Relaxed surfaces of FeCrO3 (R3c)

Miller indices refer to the conventional cell with roughly a = 5.0 Å, c = 13.6 Å. A slab's termination, or an adsorbate's site, needn't be the most stable one. Unless it was free, the lattice is the bulk crystal's, which may come from another functional.

A (01-12) slab (6 Cr, 6 Fe and 18 O atoms), relaxed in r2SCAN with the first 10 atoms held:
30
Lattice="5.003 0 0 0 5.3616 0 0 0 23.809" pbc="T T F"
O 1.772 1.606 10.79
O 0.729 4.287 10.79
Fe 0 2.311 11.12
Fe 2.501 4.992 11.12
O 4.029 0.861 11.954
O 3.476 3.542 11.954
Cr 2.501 1.976 12.62
Cr 0 4.656 12.62
O 1.704 0.181 13.019
O 0.798 2.862 13.019
O 3.256 1.159 7.163
O 4.248 3.84 7.163
Fe 4.839 2.039 7.566
Fe 2.666 4.719 7.566
O 0.957 0.526 8.198
O 1.544 3.207 8.198
Cr 2.455 1.618 8.94
Cr 0.047 4.299 8.939
O 4.193 2.507 9.375
O 3.311 5.188 9.375
O 3.244 1.988 14.395
O 4.26 4.668 14.395
Fe 0.045 2.652 14.844
Fe 2.456 5.332 14.844
O 0.981 1.19 15.651
O 1.52 3.871 15.652
Cr 2.618 2.296 16.159
Cr 4.887 4.976 16.16
O 3.347 0.602 16.585
O 4.157 3.283 16.585

A (11-20) slab (10 Cr, 10 Fe and 30 O atoms), relaxed in r2SCAN:
50
Lattice="5.3616 0 0 0.6934 7.3004 0 0 0 26.2344" pbc="T T F"
O 5.496 1.87 7.253
O 2.533 6.568 7.411
O 3.922 4.375 7.468
Fe 1.499 1.02 8.089
Cr 4.105 2.587 8.131
Fe 2.094 4.772 8.178
Cr 4.226 6.135 8.201
O 3.579 0.709 8.777
O 2.157 2.922 8.822
O 0.534 5.51 9.085
O 3.219 5.525 9.714
O 4.825 2.927 9.842
O 0.882 0.7 9.911
Fe 4.264 1.007 10.564
Cr 1.292 2.52 10.577
Cr 1.607 6.194 10.642
Fe 4.698 4.669 10.665
O 1.271 4.347 11.346
O 5.186 6.578 11.424
O 2.846 1.862 11.567
O 5.532 1.876 12.133
O 2.509 6.579 12.334
O 3.944 4.351 12.405
Fe 1.61 1.04 13.1
Cr 3.961 2.527 13.095
Fe 1.957 4.691 13.134
Cr 4.308 6.177 13.139
O 3.597 0.701 13.829
O 2.162 2.929 13.9
O 5.879 5.526 14.101
O 3.193 5.512 14.667
O 4.839 2.928 14.81
O 0.924 0.697 14.889
Fe 4.351 1.019 15.57
Cr 1.26 2.544 15.593
Fe 4.611 4.658 15.671
Cr 1.639 6.171 15.657
O 1.229 4.351 16.324
O 5.172 6.578 16.392
O 2.873 1.875 16.521
O 0.188 1.86 17.15
O 2.504 6.572 17.412
O 3.926 4.36 17.458
Cr 3.88 2.485 18.033
Fe 1.748 1.123 18.056
Fe 1.846 4.671 18.146
Cr 4.453 6.237 18.104
O 3.576 0.726 18.766
O 2.187 2.918 18.824
O 5.843 5.521 18.981

A (0001) slab (6 Cr, 6 Fe and 18 O atoms, net moment 0.3 μB), relaxed in r2SCAN with the first 12 atoms held:
30
Lattice="5.003 0 0 -2.5015 4.3327 0 0 0 27.3059" pbc="T T F"
Fe 0 0 11.132
Cr 0 2.888 11.657
O -0.729 1.342 12.618
O 1.704 3.03 12.618
O -0.974 4.293 12.618
Fe 2.501 1.444 13.39
Cr 0 0 13.916
O 3.299 0.141 14.877
O 0.974 1.405 14.877
O 3.231 2.787 14.877
Fe 0 2.888 15.649
Cr 2.501 1.444 16.174
Cr 0 0 7.589
O 1.709 0.085 8.055
O 4.075 1.437 8.055
O 1.721 2.811 8.055
Fe 0 2.888 8.96
Cr 2.501 1.444 9.293
O 0.818 1.57 10.326
O -1.551 2.84 10.326
O 0.733 4.256 10.326
O -0.799 1.555 17.125
O 1.554 2.863 17.125
O -0.755 4.247 17.125
Fe 0 0 18.118
Cr 0 2.888 18.375
O 0.716 1.429 19.334
O -1.622 2.998 19.334
O 0.906 4.239 19.334
Fe 2.501 1.444 19.601

A (11-23) slab (10 Cr, 10 Fe and 30 O atoms), relaxed in r2SCAN with the first 15 atoms held:
50
Lattice="5.3616 0 0 2.3341 8.3451 0 0 0 24.9672" pbc="T T F"
O 5.876 5.708 10.492
O 4.287 0.342 10.646
Fe 2.311 0.853 11.262
Cr 4.31 6.293 11.517
O 2.515 6.836 12.224
O 0.861 1.365 12.438
Fe 4.992 3.103 12.356
O 1.606 3.903 12.379
Cr 4.656 0.197 12.611
O 5.196 7.651 12.621
O 3.542 1.862 12.68
O 4.287 4.841 12.835
Fe 2.311 5.352 13.45
Cr 1.976 2.447 13.705
O 5.542 2.99 14.413
Cr 6.521 5.817 7.568
O 4.804 6.201 7.83
O 3.121 0.718 8.03
O 3.864 3.228 8.013
Fe 2.104 2.411 8.159
O 0.601 1.25 8.281
O 2.246 6.969 8.273
Cr 3.963 7.943 8.317
O 1.25 4.188 8.373
Fe 4.538 4.586 9.084
Cr 4.351 1.712 9.203
O 2.529 2.346 10.079
Fe 1.96 6.962 10.248
O 3.933 7.757 10.188
O 3.172 5.2 10.271
O 5.197 3.142 10.387
Cr 1.6 4.05 10.454
Fe 5.075 7.598 14.534
O 4.66 0.09 14.576
O 6.236 5.874 14.627
O 2.862 3.818 14.77
Cr 4.656 4.7 14.771
O 3.583 6.392 14.825
O 2.054 0.99 14.951
Fe 5.297 1.655 15.93
Cr 2.088 7.044 15.873
Fe 2.743 3.718 16.705
O 4.529 4.578 16.696
O 5.619 7.515 16.722
Cr 2.286 0.874 16.818
O 0.607 0.005 16.922
O 3.783 2.048 16.909
O 1.318 2.519 17.02
O 1.994 5.44 17.204
Fe 5.587 5.803 17.422
